Relaxed surfaces of Mn3B4 (Immm)

Miller indices refer to the conventional cell with roughly a = 3.0 Å, b = 3.0 Å, c = 12.8 Å. A slab's termination, or an adsorbate's site, needn't be the most stable one. Unless it was free, the lattice is the bulk crystal's, which may come from another functional.

A (112) slab (24 B and 18 Mn atoms, net moment 43.4 μB), relaxed in r2SCAN:
42
Lattice="4.2052 0 0 -0.0433 6.7725 0 0 0 25.1388" pbc="T T F"
B 1.097 1.477 7.208
Mn 3.155 1.963 7.301
B 0.024 5.283 7.343
B 0.045 0.159 7.642
Mn 2.091 6.162 7.583
B 3.146 4.089 7.846
Mn 1.044 3.499 7.868
B 3.245 0.724 9.108
Mn 1.115 1.313 9.327
B 2.154 4.649 9.267
Mn 0.053 5.458 9.586
Mn 3.219 2.853 9.823
B 2.153 6.278 9.837
B 1.123 3.409 10.001
B 1.169 0.096 11.14
Mn 3.267 0.666 11.318
B 0.09 3.999 11.306
Mn 2.192 4.814 11.571
Mn 1.159 2.195 11.821
B 0.086 5.63 11.835
B 3.263 2.755 12.006
B 3.262 6.223 13.133
Mn 1.204 0.01 13.318
B 2.233 3.348 13.304
Mn 0.128 4.163 13.567
Mn 3.301 1.539 13.821
B 2.23 4.978 13.832
B 1.193 2.109 13.998
B 1.196 5.568 15.138
B 0.167 2.7 15.302
Mn 3.305 6.125 15.316
Mn 2.266 3.52 15.553
Mn 1.248 0.892 15.812
B 0.165 4.328 15.872
B 3.323 1.481 16.03
B 3.379 4.888 17.293
Mn 1.275 5.478 17.271
B 2.317 2.046 17.497
Mn 0.229 2.815 17.556
Mn 3.413 0.242 17.838
B 2.295 3.694 17.795
B 1.265 0.728 17.931

A (110) slab (40 B and 30 Mn atoms, net moment 73.3 μB), relaxed in r2SCAN:
70
Lattice="4.2052 0 0 0 12.876 0 0 0 24.7907" pbc="T T F"
B 0.032 5.613 7.21
Mn 2.088 6.438 7.211
B 0.032 7.263 7.21
B 3.149 4.621 8.058
B 3.149 8.255 8.058
B 1.089 1.943 8.213
Mn 3.146 2.437 8.151
Mn 3.146 10.439 8.151
B 1.089 10.933 8.213
Mn 1.048 4.068 8.263
Mn 1.048 8.808 8.263
Mn 2.134 0 9.133
B 0.036 0.857 9.059
B 0.036 12.019 9.059
B 2.165 5.576 9.279
Mn 0.063 6.438 9.325
B 2.165 7.3 9.279
B 3.238 1.798 10.244
B 3.238 11.078 10.244
Mn 1.11 2.425 10.283
Mn 3.226 4.04 10.312
B 1.126 4.618 10.335
B 1.126 8.258 10.335
Mn 3.226 8.836 10.312
Mn 1.11 10.451 10.283
Mn 0.086 0 11.257
B 2.185 0.857 11.287
B 2.185 12.019 11.287
B 0.09 5.583 11.393
Mn 2.19 6.438 11.411
B 0.09 7.293 11.393
B 1.162 1.816 12.366
Mn 3.26 2.411 12.366
Mn 1.162 4.027 12.424
B 3.26 4.622 12.425
B 3.26 8.254 12.425
Mn 1.162 8.849 12.424
Mn 3.26 10.465 12.366
B 1.162 11.06 12.366
Mn 2.231 0 13.379
B 0.126 0.855 13.398
B 0.126 12.021 13.398
B 2.237 5.581 13.503
Mn 0.13 6.438 13.534
B 2.237 7.295 13.503
B 3.296 1.82 14.456
Mn 1.196 2.398 14.479
Mn 3.312 4.013 14.508
B 1.184 4.64 14.547
B 1.184 8.236 14.547
Mn 3.312 8.863 14.508
Mn 1.196 10.478 14.479
B 3.296 11.056 14.456
Mn 0.154 0 15.466
B 2.256 0.862 15.511
B 2.256 12.014 15.511
B 0.181 5.581 15.732
Mn 2.288 6.438 15.658
B 0.181 7.295 15.732
Mn 3.374 2.37 16.527
Mn 3.374 10.506 16.527
Mn 1.276 4.001 16.64
B 3.333 4.495 16.578
B 3.333 8.381 16.578
Mn 1.276 8.875 16.64
B 1.273 1.817 16.733
B 1.273 11.059 16.733
Mn 2.333 0 17.58
B 0.184 0.825 17.581
B 0.184 12.051 17.581

A (015) slab (24 B and 18 Mn atoms, net moment 44.4 μB), relaxed in r2SCAN:
42
Lattice="2.9427 0 0 1.4714 9.8918 0 0 0 24.8671" pbc="T T F"
B 1.471 3.055 7.27
B 2.943 6.804 7.257
Mn 1.471 0.813 7.374
B 1.471 6.149 7.638
B 2.943 2.388 7.709
Mn 2.943 4.586 7.714
Mn 1.471 8.301 7.666
B 2.943 9.153 9.059
B 1.471 5.169 9.191
Mn 1.471 3.02 9.402
Mn 2.943 0.803 9.586
Mn 2.943 6.84 9.554
B 1.471 8.544 9.824
B 2.943 4.527 9.935
B 1.471 1.555 11.034
B 1.471 7.435 11.142
Mn 1.471 5.281 11.343
Mn 2.943 9.132 11.452
Mn 2.943 3.071 11.582
B 2.943 0.923 11.771
B 2.943 6.807 11.872
B 1.471 3.827 12.995
B 1.471 9.712 13.096
Mn 1.471 7.563 13.285
Mn 1.471 1.502 13.415
Mn 2.943 5.354 13.524
B 2.943 3.199 13.725
B 2.943 9.079 13.833
B 1.471 6.108 14.932
B 2.943 2.09 15.044
Mn 1.471 3.795 15.313
Mn 1.471 9.831 15.281
Mn 2.943 7.614 15.465
B 2.943 5.465 15.676
B 1.471 1.481 15.808
Mn 2.943 2.333 17.201
B 2.943 4.486 17.23
Mn 1.471 6.048 17.153
B 1.471 8.246 17.158
Mn 2.943 9.822 17.493
B 1.471 3.83 17.61
B 2.943 7.58 17.597

A (114) slab (24 B and 18 Mn atoms, net moment 45.2 μB), relaxed in r2SCAN:
42
Lattice="4.2052 0 0 2.0159 7.6892 0 0 0 24.0179" pbc="T T F"
Mn 1.065 2.83 7.136
B 4.232 4.684 7.172
B 3.2 3.438 7.509
Mn 2.095 5.441 7.648
B 5.297 7.52 7.787
B 4.214 6.178 7.884
Mn 1.107 0.258 8.089
Mn 3.225 1.67 8.807
B 2.154 3.55 8.899
B 1.129 2.142 9.218
Mn 4.264 4.259 9.407
B 3.205 6.327 9.473
Mn 5.277 6.838 9.822
B 2.149 4.968 9.862
B 4.288 2.374 10.626
Mn 1.16 0.501 10.683
B 3.257 0.999 10.99
Mn 2.201 3.083 11.136
B 5.328 5.185 11.27
B 4.292 3.799 11.605
Mn 3.224 5.688 11.575
B 2.232 1.235 12.413
Mn 5.316 7.035 12.443
B 3.212 7.538 12.748
Mn 4.323 1.95 12.882
B 3.267 4.035 13.028
Mn 5.365 4.533 13.335
B 2.236 2.66 13.392
B 0.17 0.066 14.156
Mn 3.264 5.885 14.196
B 5.335 6.396 14.545
Mn 2.26 0.775 14.611
B 1.19 2.892 14.8
B 4.371 1.483 15.119
Mn 3.299 3.364 15.211
Mn 5.417 4.776 15.929
B 4.326 6.545 16.134
B 3.243 5.203 16.231
Mn 2.24 7.282 16.369
B 3.324 1.596 16.509
B 2.292 0.35 16.846
Mn 1.254 2.204 16.882
